Relaxed structures from a DFT study of interstitial H near the interface of amorphous Al2O3 on amorphous InGaZnO4

They can include metastable forms and reference structures, such as a clean host or a free molecule. Learned potentials proposed many of the starting structures, and made any amorphous part.

A periodic cell (Al104Ga40HIn40O316Zn40, charge -1), relaxed in HSE06:
541
Lattice="11 11 0 -11 11 0 0 0 25.6374" pbc="T T T"
O -3.429 9.465 0.222
O 7.584 9.466 0.162
O 0.254 9.901 0.221
O 0.233 20.897 0.238
Ga -2.705 3.74 0.304
Ga -2.704 14.748 0.298
In 2.575 3.939 0.481
In 2.576 14.939 0.496
O 5.646 7.141 0.587
O -5.318 7.203 0.629
Zn -4.111 11.232 0.646
Zn 6.923 11.199 0.687
Zn 3.517 11.543 0.66
Zn -7.465 11.554 0.674
In -1.597 9.061 1.048
Ga 5.679 16.314 1.041
O -2.049 5.326 1.064
In -0.069 6.119 1.12
In -7.438 7.519 1.059
In 3.544 7.493 1.091
O 1.367 7.702 1.102
O -5.187 14.198 1.144
Ga -5.338 16.261 1.07
O -2.009 16.311 1.073
In -0.037 17.126 1.133
O 1.395 18.707 1.11
In -1.647 20.034 1.096
O 5.817 14.185 1.161
O 3.81 5.378 1.287
O 3.831 16.391 1.272
O -1.908 2.683 1.607
Zn 0.004 2.887 1.636
O -7.676 9.815 1.582
O 3.311 9.838 1.593
O -7.957 13.212 1.64
O -1.927 13.67 1.598
Zn -0.019 13.88 1.626
O 0.379 0.953 1.724
O 0.38 11.945 1.729
O 3.056 13.196 1.654
Zn -9.557 9.648 1.818
Zn 1.444 9.625 1.818
O 0.899 4.5 2.192
O 0.929 15.47 2.174
O -5.207 11.303 2.311
O 5.805 11.22 2.379
O -1.296 7.501 2.498
O -2.17 10.529 2.495
O 8.771 10.598 2.468
Ga 5.759 13.066 2.549
O -1.248 18.493 2.502
H 7.24 8.38 2.644
Ga -5.195 13.131 2.576
O -4.638 5.556 2.816
O -4.591 16.473 2.816
Zn -2.569 5.798 2.929
Zn -2.506 16.77 2.943
O -6.736 7.701 3.062
O 4.281 7.742 3.063
Ga -0.606 11.256 3.108
Ga 10.347 11.293 3.075
Ga -8.133 13.047 3.449
Zn -2.18 2.844 3.508
O 0.448 9.703 3.511
In -6.738 9.891 3.458
In 4.202 9.876 3.493
Ga 2.822 13.006 3.454
Zn -2.134 13.824 3.514
O 0.399 20.733 3.491
O 1.2 6.754 3.747
O 1.093 17.712 3.732
O -3.821 13.029 3.797
O 7.126 13.037 3.78
In 6.29 7.511 3.868
Ga -0.189 7.932 3.923
O 4.589 13.646 3.882
O -6.388 13.691 3.892
Zn 4.975 15.657 3.914
Ga 1.392 4.902 3.966
Ga 1.352 15.873 3.969
Ga -0.223 18.97 3.96
In -3.629 10.902 4.109
In 7.315 10.879 4.141
O -8.09 11.364 4.132
Zn -5.918 15.812 4.12
In -5.022 7.313 4.249
O 2.865 11.357 4.2
O 1.632 3.018 4.346
O -1.728 4.532 4.253
O -1.625 15.489 4.274
Zn 2.895 18.116 4.302
O -4.974 9.369 4.364
O 1.62 14.016 4.354
O -0.898 1.459 4.477
Zn 3.035 7.101 4.453
O -0.874 12.43 4.492
O 3.235 5.153 4.625
O 3.22 16.171 4.56
O 5.826 9.507 4.767
O -3.139 6.893 4.928
O -2.979 17.851 4.941
Zn -9.393 10.201 5.033
O -8.03 8.847 5.132
Zn 1.626 10.091 5.108
O 3.062 8.837 5.247
O -2.289 10.094 5.508
O 8.728 10.057 5.463
Ga -5.329 13.384 5.503
Ga 5.766 13.452 5.484
O 6.166 15.265 5.47
O -4.764 15.143 5.564
Zn 0.121 2.975 5.656
O -0.453 8.073 5.69
Zn 0.132 13.971 5.669
O 5.28 6.772 5.797
O -0.342 19.148 5.753
O 0.82 4.904 5.871
In -2.796 5.016 5.927
O -4.495 11.837 5.905
O 0.883 15.931 5.913
In -2.721 15.999 5.941
O 6.799 12.053 6.016
O -5.964 6.862 6.116
In 2.762 4.063 6.414
In 9.736 11.548 6.448
In 2.812 15.069 6.387
In -2.414 8.228 6.484
In -1.206 11.52 6.491
In -2.358 19.203 6.49
In 4.715 8.588 6.569
O -6.877 13.342 6.609
O 4.213 13.393 6.582
Zn 0.179 6.514 6.723
O -10.195 10.763 6.726
Zn 0.294 17.568 6.733
O 0.792 10.7 6.751
In -7.125 8.332 6.94
O -1.252 2.596 7.048
Zn -8.266 11.962 7.136
Zn 2.81 11.993 7.054
O -1.216 13.588 7.058
O 1.488 2.553 7.201
O 4.327 10.58 7.217
O 1.537 13.537 7.168
O -1.727 6.325 7.34
O -6.858 10.419 7.308
Zn -5.338 16.424 7.274
Zn -5.379 5.423 7.371
O -1.595 17.354 7.38
O 6.926 8.823 7.624
O 1.737 18.732 7.631
O 1.465 7.599 7.679
In -4.61 10.836 7.667
In 6.452 10.949 7.699
O -3.609 4.415 7.759
O -3.964 8.821 7.78
O -3.517 15.442 7.781
Ga 0.82 20.344 7.928
O 4.039 4.541 7.987
Ga 0.812 9.279 7.962
O 3.994 15.528 8.035
O -2.551 11.443 8.142
O 8.498 11.413 8.181
In -2.879 13.57 8.509
In 8.106 13.573 8.491
Ga -6.554 13.745 8.547
Ga 4.435 13.74 8.572
O 4.285 8.336 8.699
O -4.893 12.907 8.651
O 6.112 12.918 8.721
O -0.853 20.102 8.691
In 0.237 3.05 8.819
O -0.871 9.136 8.756
In 0.276 14.003 8.806
Zn -2.527 5.545 9
O -6.792 8.35 9.038
Ga 3.92 10.195 9.034
Zn -2.425 16.531 9.008
O -7.643 12.197 9.136
O 3.37 12.187 9.076
O 5.97 6.136 9.2
Ga -7.101 10.248 9.196
O -5.059 6.128 9.271
Zn 2.429 7.477 9.307
O 2.071 9.78 9.29
O -9.018 9.81 9.362
O -0.004 1.16 9.645
O -1.59 3.818 9.625
In -4.685 8.161 9.64
In 6.29 8.162 9.577
O 0.012 12.107 9.607
O -1.527 14.807 9.637
Zn 2.26 18.627 9.59
O 5.716 10.348 9.755
O -5.279 10.395 9.784
O 1.674 3.955 9.985
In -1.592 10.916 9.981
In 9.429 10.936 10.016
O 1.674 14.918 10.014
Zn 1.743 11.498 10.123
O -2.681 7.083 10.243
Ga -0.998 7.922 10.204
Zn -9.291 11.551 10.182
O -2.677 18.102 10.205
Ga -1.004 18.926 10.162
Ga 4.755 5.325 10.304
O -6.468 14.473 10.354
O 4.518 14.458 10.387
Ga 4.703 16.315 10.351
O 0.493 17.944 10.413
O 0.485 6.941 10.451
Zn -4.827 12.245 10.551
Zn 6.154 12.208 10.582
O -2.877 12.501 10.585
O 8.105 12.471 10.611
O 3.311 6.507 10.665
O 3.228 17.45 10.765
Ga 2.869 3.087 11.157
Ga 2.865 14.043 11.193
O -1.231 20.381 11.343
O -1.27 9.386 11.373
In 1.183 5.383 11.598
In 1.191 16.336 11.609
In -1.819 2.851 11.709
O 2.198 12.427 11.714
In -1.777 13.852 11.72
O -8.793 12.489 11.752
O -7.615 9.384 11.871
O 3.385 9.361 11.879
O -5.549 5.944 12.021
O 5.473 5.946 11.983
Zn -3.452 6.279 11.978
Ga -6.768 7.532 11.987
Ga 4.237 7.542 11.968
O -5.104 8.498 11.964
O 5.899 8.505 11.956
Zn -3.452 17.279 11.954
O -0.063 3.722 12.186
O -5.72 12.226 12.232
O 5.271 12.211 12.258
O -0.032 14.694 12.266
O -2.867 4.524 12.418
Zn -5.992 10.343 12.416
Zn 4.973 10.334 12.443
O -2.862 15.525 12.39
O 2.843 4.351 12.464
O 2.839 15.281 12.522
O -0.837 1.153 12.837
O -0.865 12.106 12.817
Ga 0.988 1.323 13.109
Ga 0.962 12.272 13.06
Ga -1.2 19.924 13.13
Ga -1.21 8.934 13.155
O -2.698 18.748 13.216
O -2.705 7.744 13.251
Ga 2.275 9.089 13.34
Zn 4.363 4.947 13.409
Ga -8.706 9.131 13.356
Zn 4.366 15.909 13.429
O 3.29 7.322 13.507
O 0.541 8.259 13.472
O 3.28 18.368 13.525
O 0.558 19.291 13.455
O 0.593 5.596 13.694
Ga 5.949 13.04 13.712
Ga -5.064 13.057 13.695
O 0.588 16.622 13.655
Ga -4.317 8.435 13.777
Ga 6.689 8.437 13.757
O -3.217 13.193 13.8
O 7.798 13.196 13.818
Al -0.003 3.993 13.936
O 1.541 10.745 13.914
O -9.45 10.783 13.942
O 5.879 14.843 14.023
O -5.126 14.864 14.004
Al -3.238 4.064 14.078
O -4.758 10.183 14.085
O 6.255 10.184 14.086
Al 0.076 14.995 14.053
Al -3.229 15.06 14.051
O 1.037 13.539 14.342
O 1.028 2.641 14.363
O -1.506 9.929 14.649
O 9.487 9.931 14.61
Al 0.644 6.966 14.7
Al 0.657 17.983 14.67
In -1.696 12.063 14.796
In 9.309 12.056 14.807
O -1.54 14.815 14.844
O -1.526 3.864 14.859
O -3.512 16.571 15.041
O -3.532 5.575 15.059
O -7.897 9.231 15.131
O 3.112 9.213 15.106
O -5.261 7.606 15.234
O 5.753 7.598 15.217
Al -7.348 7.506 15.337
Al 3.662 7.497 15.326
O 4.145 5.692 15.361
O 5.329 12.446 15.391
O -5.691 12.455 15.372
O 4.134 16.694 15.357
O -0.791 18.239 15.623
O -0.793 7.227 15.664
Al -9.052 10.445 15.686
Al 1.956 10.432 15.65
Al -4.823 10.935 15.679
Al 6.196 10.924 15.685
Al -5.169 5.679 15.841
O 1.995 6.762 15.763
Al -5.152 16.667 15.816
O 1.986 17.769 15.759
O 3.075 3.408 15.874
O 3.088 14.399 15.86
Al 1.395 2.543 16.128
Al 2.494 5.057 16.138
Al -2.366 6.485 16.083
Al -1.161 8.966 16.117
Al 1.421 13.521 16.093
O 0.684 15.265 16.121
Al 2.466 16.045 16.102
Al -2.353 17.487 16.064
Al -1.171 19.972 16.074
O -3.187 11.323 16.224
O 7.834 11.298 16.238
O -8.764 12.014 16.326
O 2.253 11.99 16.319
O -0.472 1.881 16.426
O 0.703 4.272 16.393
O -2.816 8.24 16.386
O 8.192 8.238 16.374
O 0.492 9.651 16.381
Al 4.605 13.75 16.433
Al -6.402 13.754 16.428
O 0.461 20.672 16.392
O -0.458 12.872 16.461
Al -1.16 3.575 16.688
Al -1.16 14.574 16.663
O 5.541 9.743 16.799
O -5.474 9.753 16.803
O -5.236 15.083 16.772
O 5.749 15.092 16.79
Al -4.497 8.213 16.937
Al 6.51 8.202 16.93
O -2.085 5.129 17.216
O -2.908 13.804 17.247
O 8.072 13.791 17.239
O -2.06 16.137 17.2
O -7.04 7.665 17.303
O 3.981 7.669 17.301
O -4.353 6.386 17.372
O -4.337 17.374 17.358
Al -3.716 4.3 17.634
Al -3.705 15.315 17.62
O -8.281 10.166 17.698
O 2.745 10.159 17.708
Al 7.904 12.142 17.787
Al -3.101 12.151 17.778
O 2.594 5.229 17.902
Al -6.817 9.312 17.85
Al 4.208 9.311 17.858
O -6.703 12.922 17.937
O 4.3 12.921 17.944
O 2.529 16.211 17.872
O 1.528 2.543 18.118
Al 1.006 9.575 18.086
O 1.545 13.57 18.069
Al 0.975 20.58 18.102
Al 2.64 12.044 18.154
Al -8.37 12.052 18.164
Al 2.731 17.876 18.34
Al 2.759 6.893 18.355
O -0.718 3.484 18.533
Al 1.117 4.326 18.501
O -0.818 9.083 18.527
O -0.673 14.507 18.5
O 1.381 7.943 18.575
Al -0.109 12.784 18.634
Al 1.149 15.302 18.628
O 1.372 18.945 18.571
O -0.817 20.083 18.57
Al -0.111 1.792 18.719
O -4.281 8.486 18.719
O 6.732 8.481 18.713
O -4.512 11.53 18.651
O 6.489 11.525 18.658
O -1.671 11.801 18.744
O 0.088 5.751 18.846
O 0.869 11.196 18.828
O 9.329 11.804 18.765
O -10.143 11.189 18.869
O 0.116 16.744 18.89
Al -3.799 17.771 19.145
Al -1.551 5.041 19.216
Al -3.808 6.774 19.15
Al -1.542 16.041 19.211
O -3.551 4.731 19.34
O -2.073 6.83 19.339
Al -0.312 7.427 19.264
O -3.536 15.735 19.328
O -2.061 17.823 19.329
Al -0.31 18.429 19.28
Al -5.882 12.499 19.475
Al 5.116 12.493 19.486
O -6.46 9.344 19.633
O 4.556 9.34 19.641
Al -1.518 10.29 19.639
Al 9.481 10.292 19.664
Al -4.626 9.959 19.791
Al 6.379 9.952 19.799
O -7.657 11.876 19.891
O 3.338 11.87 19.897
O 3.466 6.761 19.971
O 3.459 17.735 19.95
O 1.824 4.271 20.308
O 5.949 6.378 20.348
O 1.87 15.242 20.341
O -5.056 6.38 20.36
O 0.447 12.908 20.442
O -5.01 13.793 20.448
O 0.43 1.893 20.496
O -3.006 10.159 20.493
O 7.991 10.162 20.51
O 5.976 13.792 20.466
Al -6.158 7.76 20.739
Al 0.97 11.193 20.712
Al 4.851 7.754 20.765
O 2.055 9.749 20.841
Al -10.041 11.178 20.75
Al -4.854 15.614 20.784
Al 6.146 15.615 20.794
O -1.238 4.705 20.943
O -8.942 9.745 20.859
Al -7.255 10.46 20.948
O -5.431 11.345 20.88
O 5.569 11.341 20.888
O -1.234 15.701 20.941
Al 2.93 5.462 21.029
O 0.107 7.462 20.989
Al 3.749 10.446 20.958
O 0.102 18.464 21.005
O -0.559 10.359 21.07
Al 2.944 16.469 21.057
O -0.572 21.352 21.102
Al 1.293 3.027 21.448
O -4.804 8.782 21.446
O 6.206 8.772 21.457
Al 1.291 13.997 21.467
O 4.353 4.545 21.603
O 4.367 15.562 21.643
Al 0.06 5.771 21.802
Al 1.661 8.164 21.762
Al -4.404 12.658 21.81
Al 6.589 12.65 21.824
Al 0.051 16.773 21.811
Al 1.653 19.161 21.78
O -7.388 8.241 22.003
O 3.614 8.28 22.011
O 1.831 6.283 22.146
Al -3.414 9.617 22.122
Al 7.588 9.611 22.14
O -2.743 13.338 22.243
O 8.249 13.339 22.249
O 1.821 17.274 22.152
O -3.823 4.848 22.309
O -3.822 15.843 22.297
Al -2.135 4.199 22.391
Al -2.136 15.196 22.389
O 0.991 11.459 22.522
O -8.333 13.447 22.485
O 2.679 13.451 22.495
O 0.439 3.985 22.63
O -10.012 11.429 22.556
O 0.433 14.97 22.631
O -7.149 10.935 22.749
O 3.861 10.937 22.762
Al -0.398 10.233 22.86
Al -6.873 14.353 22.894
Al 4.134 14.352 22.916
Al -0.41 21.221 22.888
O -1.95 9.071 22.974
O 9.046 9.059 22.992
O -4.014 11.1 22.993
O 6.982 11.097 23.008
O -1.221 5.938 23.075
O -5.406 13.383 23.11
O 5.596 13.378 23.133
O -1.223 16.931 23.084
O 0.757 8.848 23.263
Al -8.549 11.85 23.309
Al 2.455 11.849 23.297
O 0.746 19.833 23.277
O 5.023 6.439 23.525
O -5.975 6.448 23.6
Al -6.858 7.915 23.631
Al 4.139 7.902 23.635
Al -4.43 5.756 23.711
Al -1.728 7.458 23.745
Al -5.659 10.838 23.712
Al 5.345 10.821 23.738
Al -4.437 16.747 23.704
Al -1.731 18.449 23.77
Al -2.305 12.719 23.86
Al 8.689 12.718 23.865
O -1.695 3.539 24.191
O -3.425 7.162 24.18
O -5.637 9.133 24.225
O 5.356 9.115 24.242
O -1.014 11.523 24.165
O 9.976 11.524 24.176
O -1.693 14.534 24.191
O -3.43 18.143 24.193
Al 0.094 3.909 24.318
Al 0.094 14.914 24.323
O 4.045 14.45 24.681
O -6.955 14.468 24.658
O 2.824 8.037 24.767
O 2.822 19.058 24.754
Al 1.035 8.387 24.999
O -8.873 11.526 24.968
O 2.122 11.531 24.952
Al -5.295 13.64 25.002
Al 5.702 13.62 25.024
Al 1.025 19.394 25.016
O -4.324 4.61 25.105
O -4.319 15.587 25.083
O 0.99 5.111 25.209
O -0.745 7.658 25.208
Al -4.448 8.224 25.179
Al 6.545 8.2 25.197
O -5.822 11.807 25.2
O 5.195 11.787 25.238
O -3.507 12.945 25.162
O 7.497 12.954 25.178
O 1.004 16.112 25.206
O -0.745 18.649 25.231
O 0.559 2.555 25.331
O 0.558 13.556 25.336
Al 0.414 0.727 25.497
Al 0.417 11.731 25.495
